Relaxed point defects in BeB5Ta3 (Amm2)

Each is one defect in a periodic cell, named by the atoms that it adds and removes. Nearby atoms may have rearranged, and its site needn't be the most stable one. Unless it was free, the lattice is the bulk crystal's, which may come from another functional.

One interstitial H atom (B40Be8HTa24), relaxed in r2SCAN with the lattice free:
73
Lattice="6.5298 6.2997 -0.0027 -6.5298 6.2997 -0.0027 0 4.7213 8.2004" pbc="T T T"
Ta -3.267 4.719 0.935
Ta 0 4.722 0.93
Ta 3.268 4.719 0.935
Ta -3.266 7.872 0.933
Ta 0 7.868 0.931
Ta 3.267 7.872 0.933
Ta 0 1.6 0.96
Ta 0 10.989 0.962
B -1.635 3.151 1.858
B 1.636 3.151 1.858
B -4.883 6.296 1.869
B -1.632 6.296 1.854
B 1.633 6.296 1.854
B 4.884 6.296 1.869
B -1.634 9.44 1.857
B 1.635 9.44 1.857
B -1.635 4.723 2.741
B 1.636 4.723 2.741
B -4.893 7.873 2.749
B -1.633 7.869 2.743
B 1.634 7.869 2.743
B 4.893 7.873 2.749
B -1.636 11.018 2.749
B 1.637 11.018 2.749
Ta 0 3.148 3.643
Ta -3.265 6.295 3.643
Ta 0 6.298 3.639
Ta 3.266 6.295 3.643
Ta -3.263 9.446 3.642
Ta 0 9.445 3.644
Ta 3.264 9.446 3.642
Ta 0 12.596 3.644
B -1.637 4.72 4.535
B 1.638 4.72 4.535
B -4.898 7.869 4.542
B -1.631 7.87 4.54
B 1.632 7.87 4.54
B 4.899 7.869 4.542
B -1.63 11.018 4.543
B 1.631 11.018 4.543
B -1.636 6.298 5.425
B 1.636 6.298 5.425
B -4.893 9.442 5.425
B -1.631 9.444 5.432
B 1.632 9.444 5.432
B 4.894 9.442 5.425
B -1.63 12.594 5.431
B 1.631 12.594 5.431
Ta 0 4.722 6.283
Ta -3.264 7.87 6.321
Ta 0 7.869 6.322
Ta 3.265 7.87 6.321
Ta -3.265 11.02 6.315
Ta 0 11.019 6.321
Ta 3.266 11.02 6.315
Ta 0 14.171 6.319
B -1.651 6.301 7.196
B 1.651 6.301 7.196
B -4.878 9.434 7.195
B -1.63 9.443 7.204
B 1.631 9.443 7.204
B 4.879 9.434 7.195
B -1.631 12.592 7.203
B 1.632 12.592 7.203
H 0 4.715 8.169
Be -1.634 7.871 8.177
Be 1.635 7.871 8.177
Be -4.868 11.018 8.175
Be -1.635 11.018 8.175
Be 1.636 11.018 8.175
Be 4.869 11.018 8.175
Be -1.633 14.166 8.175
Be 1.634 14.166 8.175
